Relaxed surfaces of W6Ti4O25 (Cmc21)

Miller indices refer to the conventional cell with roughly a = 6.9 Å, b = 12.3 Å, c = 27.8 Å. A slab's termination, or an adsorbate's site, needn't be the most stable one. Unless it was free, the lattice is the bulk crystal's, which may come from another functional.

A (110) slab with H2O added as an adsorbate (H2O101Ti16W24), relaxed in r2SCAN+U with the first 40 atoms held:
143
Lattice="7.0826 0 0 0 27.8749 0 0 0 28.0256" pbc="T T F"
O 3.03 4.323 6.285
O 3.122 9.923 6.329
O 3.057 20.919 6.31
O 3.049 26.53 6.298
O 3.119 15.496 6.386
W 2.963 4.03 7.959
W 3.027 9.724 8.017
W 2.948 20.813 8.005
W 3.008 26.392 7.993
W 3.018 15.256 8.066
O 2.115 2.461 8.255
O 2.328 8.092 8.379
O 2.219 13.661 8.389
O 2.158 19.237 8.445
O 2.271 24.811 8.437
O 4.656 3.948 8.62
O 1.974 22.206 8.621
O 4.702 26.463 8.646
O 4.7 9.807 8.706
O 2.058 11.061 8.725
O 4.612 20.887 8.7
O 2.075 27.767 8.682
O 2.119 5.385 8.774
O 4.692 15.252 8.777
O 2.11 16.612 8.801
W 0.893 6.957 9.32
Ti 0.992 1.36 9.454
O 6.626 5.711 9.481
Ti 1.033 12.577 9.529
Ti 0.978 23.684 9.47
O 6.991 25.191 9.544
O 7.012 2.877 9.619
O 7.015 8.565 9.616
Ti 0.998 18.109 9.557
O 6.745 0.165 9.683
O 6.761 11.397 9.745
O 7.058 14.078 9.687
O 6.738 16.888 9.746
O 7.003 19.576 9.788
O 6.746 22.494 9.858
Ti 5.836 4.121 10.1
Ti 5.897 26.477 10.127
Ti 5.907 9.854 10.191
Ti 5.917 15.348 10.225
W 5.828 20.913 10.351
O 2.09 7.18 10.916
O 4.605 24.991 11.011
O 1.963 1.445 11.068
O 4.624 2.688 11.053
O 4.429 5.412 11.05
O 4.772 8.281 11.054
O 4.56 19.443 11.137
O 1.941 23.769 11.115
O 4.412 10.984 11.219
O 1.99 12.625 11.158
O 4.663 13.835 11.164
O 4.394 16.557 11.189
O 1.936 18.133 11.222
O 4.361 22.129 11.244
O 4.409 27.705 11.162
W 3.751 6.954 11.581
W 3.683 1.341 11.677
W 3.655 23.691 11.705
W 3.708 12.496 11.768
W 3.664 18.041 11.757
O 6.755 4.259 11.947
O 6.738 26.471 11.988
O 6.797 9.903 12.065
O 6.726 15.429 12.107
O 6.808 20.933 12.193
O 3.66 1.428 13.44
O 3.647 6.99 13.356
O 3.696 12.521 13.539
O 3.702 18.044 13.521
O 3.65 23.831 13.463
W 6.777 4.152 13.716
W 6.799 9.781 13.823
W 6.729 26.452 13.761
W 6.748 15.308 13.871
W 6.708 20.897 13.973
O 5.999 2.67 14.236
O 1.411 4.201 14.299
O 6.083 8.226 14.302
O 6.005 24.958 14.329
O 5.909 5.541 14.39
O 1.435 9.853 14.408
O 6.007 13.796 14.363
O 1.406 15.349 14.433
O 1.368 26.574 14.366
O 5.798 27.813 14.355
O 5.862 11.093 14.508
O 5.976 19.372 14.484
O 5.699 22.24 14.51
O 5.861 16.651 14.573
O 1.27 21.054 14.684
W 4.627 7.002 15.182
Ti 4.529 1.43 15.292
Ti 4.5 23.78 15.337
Ti 4.546 12.571 15.39
Ti 4.515 18.113 15.385
O 3.466 5.642 15.726
O 3.684 8.558 15.671
O 3.402 0.144 15.824
O 3.694 2.954 15.786
O 3.638 14.094 15.795
O 3.587 19.605 15.798
O 3.647 25.323 15.8
O 3.371 22.519 15.925
Ti 2.37 4.199 15.966
O 3.494 11.252 16
O 3.424 16.798 15.985
Ti 2.326 26.544 15.993
Ti 2.393 9.78 16.058
Ti 2.34 15.328 16.066
W 2.392 20.959 16.391
O 5.755 1.335 16.748
O 1.24 2.726 16.745
O 5.838 6.982 16.826
O 1.243 25.066 16.821
O 1.383 8.331 16.945
O 5.758 12.615 16.866
O 5.701 23.757 16.851
O 1.092 10.95 17.046
O 1.32 13.919 17.008
O 5.619 18.156 17.001
O 1.222 5.355 17.063
O 1.022 16.499 17.061
O 1.163 19.458 17.057
O 1.163 27.65 17.139
O 1.04 22.139 17.355
W 0.342 1.356 17.465
W 0.418 6.916 17.527
W 0.35 12.503 17.562
W 0.24 18.019 17.615
W 0.269 23.769 17.582
H 4.096 19.923 18.22
O 3.559 20.729 18.252
O 0.229 1.583 19.148
H 3.068 20.719 19.083
O 0.3 6.988 19.223
O 0.252 12.53 19.262
O 0.195 18.054 19.324
O 0.124 24.062 19.257

A (110) slab with H2O added as an adsorbate (H2O101Ti16W24), relaxed in r2SCAN+U with the first 40 atoms held:
143
Lattice="7.0826 0 0 0 27.8749 0 0 0 28.0256" pbc="T T F"
O 3.03 4.323 6.285
O 3.122 9.923 6.329
O 3.057 20.919 6.31
O 3.049 26.53 6.298
O 3.119 15.496 6.386
W 2.963 4.03 7.959
W 3.027 9.724 8.017
W 2.948 20.813 8.005
W 3.008 26.392 7.993
W 3.018 15.256 8.066
O 2.115 2.461 8.255
O 2.328 8.092 8.379
O 2.219 13.661 8.389
O 2.158 19.237 8.445
O 2.271 24.811 8.437
O 4.656 3.948 8.62
O 1.974 22.206 8.621
O 4.702 26.463 8.646
O 4.7 9.807 8.706
O 2.058 11.061 8.725
O 4.612 20.887 8.7
O 2.075 27.767 8.682
O 2.119 5.385 8.774
O 4.692 15.252 8.777
O 2.11 16.612 8.801
W 0.893 6.957 9.32
Ti 0.992 1.36 9.454
O 6.626 5.711 9.481
Ti 1.033 12.577 9.529
Ti 0.978 23.684 9.47
O 6.991 25.191 9.544
O 7.012 2.877 9.619
O 7.015 8.565 9.616
Ti 0.998 18.109 9.557
O 6.745 0.165 9.683
O 6.761 11.397 9.745
O 7.058 14.078 9.687
O 6.738 16.888 9.746
O 7.003 19.576 9.788
O 6.746 22.494 9.858
Ti 5.835 4.121 10.099
Ti 5.897 26.478 10.126
Ti 5.911 9.852 10.203
Ti 5.919 15.344 10.224
W 5.826 20.914 10.34
O 2.089 7.182 10.914
O 4.427 5.412 11.038
O 4.609 24.993 11.017
O 1.962 1.442 11.069
O 4.623 2.687 11.057
O 4.772 8.283 11.056
O 4.65 13.846 11.132
O 4.555 19.449 11.129
O 1.943 23.769 11.113
O 4.413 10.992 11.22
O 1.985 12.627 11.159
O 1.957 18.125 11.224
O 4.365 22.13 11.246
O 4.41 27.703 11.158
O 4.439 16.581 11.304
W 3.75 6.952 11.573
W 3.683 1.337 11.678
W 3.658 23.692 11.707
W 3.708 12.507 11.754
W 3.672 18.071 11.811
O 6.747 4.257 11.947
O 6.75 26.482 11.981
O 6.796 9.895 12.09
O 6.771 15.342 12.084
O 6.81 20.919 12.167
O 3.643 6.97 13.348
O 3.658 1.412 13.441
O 3.717 12.57 13.524
O 3.643 23.837 13.463
O 3.688 18.199 13.58
W 6.767 4.126 13.713
W 6.757 15.285 13.847
W 6.738 26.44 13.753
W 6.792 9.754 13.854
W 6.692 20.894 13.942
O 6.003 2.632 14.216
O 1.401 4.176 14.297
O 6.082 8.184 14.31
O 6.029 24.927 14.294
O 5.883 5.499 14.407
O 6.056 13.774 14.396
O 1.398 15.422 14.44
O 1.373 26.563 14.365
O 5.788 27.778 14.366
O 1.403 9.819 14.459
O 5.807 16.63 14.462
O 6.016 19.352 14.474
O 5.661 22.219 14.457
O 5.84 11.062 14.55
O 1.263 21.132 14.619
W 4.607 6.969 15.176
Ti 4.525 1.406 15.295
Ti 4.536 23.792 15.332
Ti 4.538 12.552 15.377
Ti 4.606 18.066 15.422
O 3.696 8.548 15.639
O 3.416 5.639 15.733
O 3.38 0.144 15.836
O 3.715 2.953 15.78
O 3.684 14.124 15.815
O 3.693 25.341 15.787
O 3.422 11.294 15.94
O 3.424 16.833 15.912
O 3.421 22.511 15.912
Ti 2.362 4.161 15.962
O 3.823 19.661 16.045
Ti 2.331 26.512 15.994
Ti 2.426 9.73 16.149
Ti 2.362 15.312 16.056
W 2.468 20.9 16.207
O 5.754 1.304 16.746
O 1.259 2.649 16.708
O 1.247 19.323 16.75
O 5.783 6.901 16.844
O 1.323 8.219 16.84
O 1.25 13.838 16.796
O 5.748 23.733 16.814
O 1.306 24.987 16.785
O 5.659 12.556 16.939
O 5.791 17.888 16.901
O 0.972 10.888 16.999
O 1.184 5.262 17.088
O 1.145 27.583 17.147
O 1.039 22.024 17.168
O 1.247 16.4 17.281
W 0.345 1.305 17.456
W 0.381 6.839 17.503
W 0.307 12.472 17.492
W 0.336 23.659 17.509
W 0.399 17.971 17.566
O 3.242 9.75 18.187
H 3.731 10.566 18.345
H 2.581 9.674 18.885
O 0.247 1.562 19.135
O 0.323 7.017 19.199
O 0.359 12.551 19.198
O 0.326 18.268 19.241
O 0.238 23.878 19.194

A (110) slab with H2O added as an adsorbate (H2O101Ti16W24), relaxed in r2SCAN+U with the first 40 atoms held:
143
Lattice="7.0826 0 0 0 27.8749 0 0 0 28.0256" pbc="T T F"
O 3.03 4.323 6.285
O 3.122 9.923 6.329
O 3.057 20.919 6.31
O 3.049 26.53 6.298
O 3.119 15.496 6.386
W 2.963 4.03 7.959
W 3.027 9.724 8.017
W 2.948 20.813 8.005
W 3.008 26.392 7.993
W 3.018 15.256 8.066
O 2.115 2.461 8.255
O 2.328 8.092 8.379
O 2.219 13.661 8.389
O 2.158 19.237 8.445
O 2.271 24.811 8.437
O 4.656 3.948 8.62
O 1.974 22.206 8.621
O 4.702 26.463 8.646
O 4.7 9.807 8.706
O 2.058 11.061 8.725
O 4.612 20.887 8.7
O 2.075 27.767 8.682
O 2.119 5.385 8.774
O 4.692 15.252 8.777
O 2.11 16.612 8.801
W 0.893 6.957 9.32
Ti 0.992 1.36 9.454
O 6.626 5.711 9.481
Ti 1.033 12.577 9.529
Ti 0.978 23.684 9.47
O 6.991 25.191 9.544
O 7.012 2.877 9.619
O 7.015 8.565 9.616
Ti 0.998 18.109 9.557
O 6.745 0.165 9.683
O 6.761 11.397 9.745
O 7.058 14.078 9.687
O 6.738 16.888 9.746
O 7.003 19.576 9.788
O 6.746 22.494 9.858
Ti 5.839 4.121 10.112
Ti 5.896 26.48 10.121
Ti 5.906 9.851 10.191
Ti 5.92 15.344 10.227
W 5.827 20.914 10.339
O 2.087 7.192 10.913
O 4.418 5.413 11.033
O 4.615 24.988 11.018
O 1.956 1.44 11.071
O 4.622 2.68 11.055
O 4.77 8.285 11.06
O 4.557 19.447 11.127
O 1.944 23.771 11.115
O 4.395 27.692 11.11
O 4.415 10.997 11.232
O 1.988 12.627 11.159
O 4.653 13.849 11.161
O 1.959 18.126 11.224
O 4.362 22.126 11.239
O 4.441 16.58 11.304
W 3.745 6.953 11.574
W 3.684 1.322 11.657
W 3.659 23.689 11.705
W 3.705 12.508 11.772
W 3.674 18.07 11.81
O 6.737 4.263 11.964
O 6.73 26.513 11.991
O 6.793 9.901 12.062
O 6.787 15.35 12.084
O 6.813 20.919 12.166
O 3.634 6.97 13.349
O 3.686 1.344 13.421
O 3.687 12.555 13.544
O 3.656 23.823 13.462
O 3.694 18.197 13.579
W 6.768 4.142 13.741
W 6.77 9.76 13.817
W 6.76 15.275 13.847
W 6.757 26.44 13.76
W 6.707 20.89 13.941
O 6.026 2.628 14.246
O 1.383 4.25 14.326
O 6.071 8.193 14.274
O 6.046 24.924 14.284
O 1.409 26.523 14.329
O 5.854 5.507 14.425
O 1.399 9.854 14.414
O 6.035 13.767 14.368
O 5.84 27.777 14.43
O 5.81 11.057 14.505
O 1.398 15.388 14.459
O 5.817 16.625 14.465
O 6.026 19.349 14.471
O 5.681 22.218 14.461
O 1.282 21.127 14.611
W 4.597 6.992 15.178
Ti 4.527 1.406 15.272
Ti 4.557 23.785 15.324
Ti 4.537 12.542 15.398
Ti 4.614 18.056 15.419
O 3.679 8.583 15.634
O 3.7 2.954 15.665
O 3.418 5.683 15.776
O 3.699 14.113 15.843
O 3.709 25.339 15.759
O 3.379 0.146 15.851
O 3.433 16.824 15.908
O 3.444 22.507 15.915
Ti 2.398 4.189 16.042
O 3.437 11.27 15.987
O 3.832 19.657 16.043
Ti 2.346 26.506 15.97
Ti 2.367 9.757 16.053
Ti 2.369 15.303 16.072
W 2.482 20.897 16.201
O 1.162 2.603 16.469
O 1.249 19.329 16.743
O 5.655 1.353 16.83
O 5.763 7.044 16.849
O 1.28 13.84 16.841
O 5.775 23.753 16.805
O 1.345 24.995 16.816
O 1.376 8.277 16.897
O 5.736 12.53 16.878
O 5.796 17.889 16.9
O 1.041 5.306 16.996
O 1.065 27.582 17.044
O 1.082 10.883 17.101
O 1.054 22.031 17.16
O 1.255 16.409 17.28
W 0.316 1.326 17.359
W 0.359 6.902 17.496
W 0.345 12.467 17.535
W 0.357 23.665 17.513
W 0.405 17.977 17.564
O 3.064 3.927 18.115
H 3.603 3.14 18.248
H 2.366 3.9 18.782
O 0.431 1.703 19.027
O 0.298 6.94 19.2
O 0.299 12.613 19.23
O 0.333 18.281 19.237
O 0.245 23.867 19.2

A (110) slab with H2O added as an adsorbate (H2O101Ti16W24), relaxed in r2SCAN+U with the first 40 atoms held:
143
Lattice="7.0826 0 0 0 27.8749 0 0 0 28.0256" pbc="T T F"
O 3.03 4.323 6.285
O 3.122 9.923 6.329
O 3.057 20.919 6.31
O 3.049 26.53 6.298
O 3.119 15.496 6.386
W 2.963 4.03 7.959
W 3.027 9.724 8.017
W 2.948 20.813 8.005
W 3.008 26.392 7.993
W 3.018 15.256 8.066
O 2.115 2.461 8.255
O 2.328 8.092 8.379
O 2.219 13.661 8.389
O 2.158 19.237 8.445
O 2.271 24.811 8.437
O 4.656 3.948 8.62
O 1.974 22.206 8.621
O 4.702 26.463 8.646
O 4.7 9.807 8.706
O 2.058 11.061 8.725
O 4.612 20.887 8.7
O 2.075 27.767 8.682
O 2.119 5.385 8.774
O 4.692 15.252 8.777
O 2.11 16.612 8.801
W 0.893 6.957 9.32
Ti 0.992 1.36 9.454
O 6.626 5.711 9.481
Ti 1.033 12.577 9.529
Ti 0.978 23.684 9.47
O 6.991 25.191 9.544
O 7.012 2.877 9.619
O 7.015 8.565 9.616
Ti 0.998 18.109 9.557
O 6.745 0.165 9.683
O 6.761 11.397 9.745
O 7.058 14.078 9.687
O 6.738 16.888 9.746
O 7.003 19.576 9.788
O 6.746 22.494 9.858
Ti 5.836 4.124 10.1
Ti 5.897 26.481 10.128
Ti 5.908 9.855 10.192
Ti 5.917 15.345 10.228
W 5.826 20.913 10.347
O 2.092 7.179 10.916
O 4.625 2.686 11.044
O 4.6 24.987 11.041
O 1.963 1.442 11.067
O 4.432 5.409 11.052
O 4.777 8.279 11.051
O 1.941 23.764 11.121
O 4.413 10.98 11.208
O 1.993 12.626 11.156
O 4.669 13.834 11.175
O 4.384 16.558 11.169
O 1.937 18.142 11.221
O 4.567 19.444 11.156
O 4.358 22.128 11.241
O 4.413 27.703 11.171
W 3.754 6.954 11.579
W 3.685 1.344 11.676
W 3.651 23.682 11.722
W 3.711 12.491 11.766
W 3.665 18.036 11.76
O 6.76 4.26 11.943
O 6.736 26.462 11.988
O 6.81 9.91 12.058
O 6.718 15.46 12.104
O 6.8 20.951 12.194
O 3.66 1.452 13.436
O 3.658 6.995 13.354
O 3.701 12.49 13.535
O 3.703 18.002 13.523
O 3.637 23.791 13.487
W 6.79 4.161 13.712
W 6.824 9.786 13.817
W 6.712 26.462 13.761
W 6.749 15.314 13.867
W 6.698 20.897 13.97
O 6.007 2.684 14.241
O 1.425 4.218 14.293
O 6.107 8.23 14.292
O 6.003 13.796 14.331
O 5.974 24.976 14.348
O 5.789 27.834 14.333
O 5.925 5.553 14.384
O 1.46 9.861 14.4
O 1.408 15.321 14.42
O 1.345 26.599 14.367
O 5.887 11.093 14.506
O 5.976 19.376 14.476
O 5.711 22.238 14.528
O 5.87 16.646 14.601
O 1.286 21.027 14.684
W 4.647 7.017 15.178
Ti 4.535 1.455 15.291
Ti 4.572 12.574 15.385
Ti 4.491 18.115 15.398
Ti 4.493 23.798 15.359
O 3.489 5.653 15.72
O 3.694 8.562 15.664
O 3.575 19.568 15.735
O 3.413 0.158 15.809
O 3.693 2.968 15.797
O 3.632 14.069 15.756
O 3.589 25.326 15.801
Ti 2.378 4.226 15.965
O 3.541 11.242 16.023
O 3.419 16.765 16.044
O 3.392 22.482 15.957
Ti 2.312 26.582 15.994
Ti 2.414 9.799 16.057
Ti 2.343 15.318 16.061
W 2.345 20.971 16.347
O 5.759 1.346 16.744
O 1.224 2.776 16.747
O 5.861 7.009 16.819
O 5.798 12.67 16.848
O 1.18 25.148 16.83
O 5.646 23.793 16.87
O 1.405 8.366 16.97
O 1.107 10.985 17.017
O 0.944 16.512 16.951
O 5.593 18.224 17.031
O 1.193 19.452 17.019
O 1.245 5.393 17.064
O 1.376 13.948 17.109
O 1.189 27.713 17.16
O 1.033 22.245 17.294
W 0.339 1.403 17.476
W 0.435 6.948 17.535
W 0.372 12.524 17.581
W 0.23 18.026 17.578
W 0.235 23.832 17.587
H 4.063 19.868 18.085
O 3.464 20.626 18.18
H 2.999 20.55 19.023
O 0.216 1.638 19.158
O 0.303 7.006 19.23
O 0.234 12.483 19.277
O 0.278 18.01 19.286
O 0.13 24.08 19.273

A (110) slab with H2O added as an adsorbate (H2O101Ti16W24, net moment 2 μB), relaxed in r2SCAN+U with the first 40 atoms held:
143
Lattice="7.0826 0 0 0 27.8749 0 0 0 28.0256" pbc="T T F"
O 3.03 4.323 6.285
O 3.122 9.923 6.329
O 3.057 20.919 6.31
O 3.049 26.53 6.298
O 3.119 15.496 6.386
W 2.963 4.03 7.959
W 3.027 9.724 8.017
W 2.948 20.813 8.005
W 3.008 26.392 7.993
W 3.018 15.256 8.066
O 2.115 2.461 8.255
O 2.328 8.092 8.379
O 2.219 13.661 8.389
O 2.158 19.237 8.445
O 2.271 24.811 8.437
O 4.656 3.948 8.62
O 1.974 22.206 8.621
O 4.702 26.463 8.646
O 4.7 9.807 8.706
O 2.058 11.061 8.725
O 4.612 20.887 8.7
O 2.075 27.767 8.682
O 2.119 5.385 8.774
O 4.692 15.252 8.777
O 2.11 16.612 8.801
W 0.893 6.957 9.32
Ti 0.992 1.36 9.454
O 6.626 5.711 9.481
Ti 1.033 12.577 9.529
Ti 0.978 23.684 9.47
O 6.991 25.191 9.544
O 7.012 2.877 9.619
O 7.015 8.565 9.616
Ti 0.998 18.109 9.557
O 6.745 0.165 9.683
O 6.761 11.397 9.745
O 7.058 14.078 9.687
O 6.738 16.888 9.746
O 7.003 19.576 9.788
O 6.746 22.494 9.858
Ti 5.835 4.117 10.101
Ti 5.896 26.478 10.128
Ti 5.907 9.849 10.191
Ti 5.92 15.343 10.221
W 5.832 20.919 10.351
O 2.088 7.189 10.917
O 4.427 5.421 11.04
O 4.595 24.986 10.998
O 1.959 1.449 11.067
O 4.622 2.694 11.051
O 4.77 8.292 11.063
O 4.562 19.444 11.129
O 1.932 23.764 11.116
O 4.42 11 11.222
O 1.99 12.627 11.161
O 4.653 13.854 11.168
O 1.964 18.124 11.223
O 4.352 22.119 11.216
O 4.404 27.708 11.158
O 4.447 16.583 11.309
W 3.749 6.958 11.58
W 3.68 1.345 11.674
W 3.653 23.68 11.689
W 3.708 12.506 11.772
W 3.675 18.072 11.809
O 6.752 4.263 11.941
O 6.712 26.461 11.983
O 6.81 9.893 12.058
O 6.802 15.336 12.071
O 6.796 20.963 12.203
O 3.65 1.437 13.435
O 3.647 6.976 13.355
O 3.669 23.801 13.445
O 3.701 12.53 13.544
O 3.692 18.198 13.586
W 6.78 4.133 13.709
W 6.801 9.74 13.812
W 6.801 15.232 13.829
W 6.696 26.449 13.758
W 6.733 20.877 13.99
O 6.021 2.639 14.212
O 1.414 4.199 14.289
O 6.103 8.174 14.267
O 6.065 13.73 14.34
O 6 24.947 14.337
O 1.332 26.625 14.347
O 5.743 27.796 14.349
O 5.89 5.502 14.403
O 1.431 9.827 14.411
O 1.446 15.306 14.409
O 5.838 11.031 14.509
O 5.879 16.592 14.476
O 6.017 19.325 14.459
O 5.739 22.207 14.596
O 1.303 20.965 14.679
W 4.632 6.973 15.182
Ti 4.522 1.414 15.294
Ti 4.649 17.98 15.343
Ti 4.465 23.762 15.342
Ti 4.568 12.501 15.395
O 3.439 5.66 15.743
O 3.722 8.565 15.653
O 3.581 25.343 15.732
O 3.375 0.177 15.835
O 3.715 2.98 15.765
O 3.737 14.076 15.835
O 3.473 16.757 15.843
O 3.312 22.528 15.881
Ti 2.371 4.179 15.959
O 3.465 11.246 15.995
Ti 2.397 15.252 16.041
Ti 2.292 26.552 15.975
Ti 2.396 9.728 16.055
O 3.893 19.593 16.147
W 2.352 20.996 16.514
O 5.752 1.329 16.743
O 1.246 2.714 16.716
O 5.841 6.962 16.825
O 1.315 13.816 16.848
O 1.149 25.121 16.753
O 1.408 8.269 16.906
O 5.769 12.509 16.872
O 5.769 17.872 16.904
O 1.188 19.356 16.876
O 5.562 23.838 16.889
H 4.329 19.638 17.014
O 1.21 5.313 17.087
O 1.112 10.863 17.102
O 1.261 16.406 17.177
O 0.905 22.23 17.216
O 1.164 27.667 17.179
W 0.336 1.367 17.473
W 0.421 6.882 17.527
W 0.375 12.442 17.539
W 0.176 23.838 17.543
W 0.375 17.927 17.584
O 3.202 20.855 18.223
H 2.834 21.318 18.983
O 0.22 1.633 19.15
O 0.31 6.99 19.221
O 0.323 12.586 19.234
O 0.135 24.097 19.228
O 0.308 18.101 19.276

A (110) slab with H2O added as an adsorbate (H2O101Ti16W24), relaxed in r2SCAN+U with the first 40 atoms held:
143
Lattice="7.0826 0 0 0 27.8749 0 0 0 28.0256" pbc="T T F"
O 3.03 4.323 6.285
O 3.122 9.923 6.329
O 3.057 20.919 6.31
O 3.049 26.53 6.298
O 3.119 15.496 6.386
W 2.963 4.03 7.959
W 3.027 9.724 8.017
W 2.948 20.813 8.005
W 3.008 26.392 7.993
W 3.018 15.256 8.066
O 2.115 2.461 8.255
O 2.328 8.092 8.379
O 2.219 13.661 8.389
O 2.158 19.237 8.445
O 2.271 24.811 8.437
O 4.656 3.948 8.62
O 1.974 22.206 8.621
O 4.702 26.463 8.646
O 4.7 9.807 8.706
O 2.058 11.061 8.725
O 4.612 20.887 8.7
O 2.075 27.767 8.682
O 2.119 5.385 8.774
O 4.692 15.252 8.777
O 2.11 16.612 8.801
W 0.893 6.957 9.32
Ti 0.992 1.36 9.454
O 6.626 5.711 9.481
Ti 1.033 12.577 9.529
Ti 0.978 23.684 9.47
O 6.991 25.191 9.544
O 7.012 2.877 9.619
O 7.015 8.565 9.616
Ti 0.998 18.109 9.557
O 6.745 0.165 9.683
O 6.761 11.397 9.745
O 7.058 14.078 9.687
O 6.738 16.888 9.746
O 7.003 19.576 9.788
O 6.746 22.494 9.858
Ti 5.836 4.121 10.1
Ti 5.897 26.477 10.127
Ti 5.907 9.854 10.191
Ti 5.917 15.349 10.225
W 5.828 20.913 10.352
O 2.09 7.181 10.915
O 4.431 5.412 11.049
O 4.604 24.992 11.014
O 1.964 1.444 11.068
O 4.625 2.688 11.051
O 4.774 8.282 11.055
O 1.942 23.768 11.114
O 4.413 10.983 11.214
O 1.992 12.626 11.156
O 4.667 13.835 11.175
O 4.389 16.558 11.177
O 1.937 18.135 11.222
O 4.563 19.442 11.15
O 4.412 27.705 11.164
O 4.365 22.13 11.25
W 3.751 6.954 11.579
W 3.685 1.342 11.677
W 3.656 23.691 11.708
W 3.71 12.493 11.769
W 3.665 18.037 11.76
O 6.758 4.258 11.945
O 6.741 26.469 11.988
O 6.803 9.909 12.063
O 6.716 15.453 12.111
O 6.811 20.928 12.191
O 3.663 1.432 13.44
O 3.651 6.988 13.355
O 3.693 12.503 13.54
O 3.699 18.015 13.525
O 3.641 23.839 13.466
W 6.784 4.155 13.714
W 6.808 9.784 13.82
W 6.729 26.455 13.76
W 6.74 15.317 13.873
W 6.686 20.897 13.97
O 6.002 2.677 14.24
O 1.419 4.203 14.297
O 6.09 8.229 14.294
O 5.996 13.802 14.345
O 5.997 24.967 14.333
O 5.805 27.822 14.35
O 5.92 5.548 14.387
O 1.444 9.853 14.405
O 1.4 15.328 14.428
O 1.368 26.571 14.37
O 5.87 11.094 14.509
O 5.954 19.373 14.489
O 5.677 22.244 14.493
O 5.86 16.654 14.602
O 1.238 21.069 14.694
W 4.636 7.004 15.179
Ti 4.534 1.43 15.292
Ti 4.494 23.779 15.339
Ti 4.552 12.568 15.388
Ti 4.496 18.107 15.391
O 3.479 5.64 15.724
O 3.685 8.557 15.664
O 3.409 0.14 15.82
O 3.694 2.952 15.788
O 3.627 14.084 15.773
O 3.545 19.593 15.756
O 3.641 25.32 15.814
O 3.37 22.512 15.92
Ti 2.376 4.203 15.964
O 3.516 11.246 16.017
O 3.419 16.787 16.015
Ti 2.325 26.545 15.997
Ti 2.4 9.782 16.057
Ti 2.333 15.319 16.064
W 2.381 20.956 16.384
O 5.757 1.337 16.749
O 1.235 2.742 16.749
O 5.85 6.994 16.821
O 5.708 23.745 16.843
O 1.234 25.079 16.832
O 5.774 12.648 16.855
O 1.395 8.348 16.962
O 1.092 10.97 17.023
O 0.975 16.515 16.991
O 5.589 18.199 17.019
O 1.231 5.37 17.058
O 1.345 13.938 17.067
O 1.151 19.469 17.065
O 1.171 27.667 17.14
O 1.056 22.151 17.372
W 0.343 1.367 17.469
W 0.426 6.927 17.53
W 0.356 12.513 17.571
W 0.22 18.023 17.599
W 0.269 23.774 17.589
H 4.136 19.894 18.129
O 3.592 20.694 18.206
H 3.129 20.656 19.051
O 0.229 1.592 19.152
O 0.3 6.986 19.226
O 0.237 12.496 19.269
O 0.204 18.007 19.308
O 0.107 24.071 19.261
